Relaxed structures from a DFT study of F on O's site next to Mg on Si's site in SiO2 (P3221)

They can include metastable forms, forms that only their symmetry keeps from distorting, and reference structures, such as a clean host or a free molecule. Many lattices were held, and may come from another functional. Learned potentials proposed many of the starting structures, and made any amorphous part.

A supercell with the defect (1 F, 1 Mg, 95 O and 47 Si atoms, charge -1), relaxed in r2SCAN:
144
Lattice="-12.2981 4.2602 0 -2.4596 -12.7805 0 7.3788 4.2602 10.8321" pbc="T T T"
Si -13.469 -6.284 0.008
Si -8.553 -6.258 0.003
Si -6.036 -1.995 0.044
Si -1.11 -1.967 0.022
Si -11.037 -1.975 0.087
O -4.599 -10.296 0.623
O -2.118 -6.156 0.585
O -12.008 -6.04 0.646
O -7.087 -6.011 0.632
O -6.991 2.539 0.581
O -11.926 2.573 0.571
O -9.546 -1.747 0.676
O -4.585 -1.74 0.7
O -4.587 1.746 1.144
O -9.447 1.884 1.139
O -2.169 -11.062 1.17
O -9.541 -6.761 1.18
O -4.621 -6.768 1.152
O -12.004 -2.565 1.229
O -7.067 -2.494 1.185
O -2.102 -2.441 1.212
Si -10.959 1.942 1.747
Si -3.636 -10.846 1.807
Si -1.213 -6.69 1.849
Si -11.008 -6.535 1.813
Si -6.073 -6.506 1.792
Si -8.533 -2.255 1.819
Si -6.048 2.006 1.779
Si -3.562 -2.238 1.866
O -11.427 0.533 2.224
O -1.761 -8.184 2.26
O -6.6 -7.884 2.446
O -9.043 -3.653 2.45
O -4.085 -3.653 2.44
O -1.723 0.544 2.41
O -6.617 0.636 2.418
O -11.526 -7.913 2.456
O -6.001 -5.373 2.942
O 1.371 -1.189 2.94
O -3.616 -9.793 3.034
O -10.932 -5.41 2.976
O -8.449 -1.159 3.003
O -5.986 3.114 2.956
O -1.321 -5.796 3.127
O -3.566 -1.141 3.056
Mg -0.421 -4.215 3.47
Si -2.632 -8.615 3.552
Si -7.544 -8.498 3.604
Si -9.989 -4.267 3.6
Si -5.024 -4.266 3.6
Si -7.523 0.012 3.606
Si -10.025 4.217 3.591
Si -2.638 0.041 3.655
O -3.547 -7.448 4.196
O -8.502 -7.35 4.214
O -10.923 -3.105 4.234
O 1.339 1.104 4.244
O -3.594 1.244 4.182
O -5.935 -3.102 4.25
O -1.375 -2.899 4.329
O -8.458 1.139 4.273
O -1.677 -9.17 4.742
O -9.073 -4.864 4.794
O -4.135 -4.936 4.762
O -6.568 -0.6 4.76
O -9.072 3.642 4.771
O -4.176 3.705 4.811
F 0.873 -4.907 4.888
O -1.736 -0.385 4.924
Si -8.546 -6.263 5.411
Si -3.597 -6.33 5.36
Si -6.014 -1.972 5.4
Si 1.276 2.225 5.403
Si -8.558 2.266 5.425
Si -3.641 2.3 5.406
Si 1.351 -6.337 5.457
Si -1.22 -1.847 5.466
O -4.569 -1.68 6.045
O -7.084 -6.053 6.053
O -2.167 -6.094 6.066
O -9.485 -1.821 6.051
O 0.297 -1.654 6.056
O -7.106 2.518 6.082
O -2.192 2.528 6.075
O 2.736 2.467 6.055
O -4.621 -6.836 6.519
O 0.316 -6.765 6.594
O -7.011 -2.502 6.568
O 2.728 -2.497 6.581
O 0.268 1.748 6.576
O -4.642 1.768 6.562
O -7.089 6.005 6.568
O -2.099 -2.258 6.788
Si -6.053 -6.553 7.201
Si -1.161 -6.552 7.229
Si -8.469 -2.308 7.218
Si 1.262 -2.219 7.209
Si -6.089 2.011 7.233
Si -1.189 1.997 7.227
Si 3.75 1.982 7.215
Si -3.619 -2.154 7.27
O -9.007 -3.692 7.845
O -4.157 -3.571 7.819
O 0.726 -3.617 7.827
O -1.621 -7.952 7.878
O -6.608 0.622 7.87
O -1.738 0.635 7.891
O 3.24 0.603 7.87
O -4.131 4.877 7.898
O -5.947 -5.405 8.334
O -1.092 -5.419 8.378
O 3.849 -5.444 8.37
O 1.369 -1.148 8.421
O -6.013 3.13 8.394
O -1.076 3.113 8.396
O 3.833 3.118 8.364
O -3.691 -1.067 8.469
Si 2.323 -8.531 9.013
Si -0.168 -4.256 9.012
Si -5.046 -4.24 8.988
Si -7.54 -0.02 9.025
Si -0.127 4.244 9.04
Si -2.675 0.037 9.068
Si 2.327 -0.017 9.053
Si -5.083 4.27 9.062
O 1.391 -7.358 9.615
O 3.773 -3.166 9.645
O -1.035 5.428 9.646
O -6.014 -3.144 9.672
O -1.105 -3.132 9.687
O 1.422 1.14 9.718
O -3.567 1.198 9.72
O -6.023 5.426 9.684
O -4.039 -4.829 10.104
O 0.795 -4.874 10.16
O -6.611 -0.648 10.183
O -1.716 -0.623 10.195
O 3.287 -0.646 10.187
O 0.802 3.635 10.215
O -4.177 3.651 10.239
O 5.689 3.656 10.201
Si 1.322 -6.258 10.803
Si 3.784 -2.047 10.821
Si -1.088 6.578 10.79
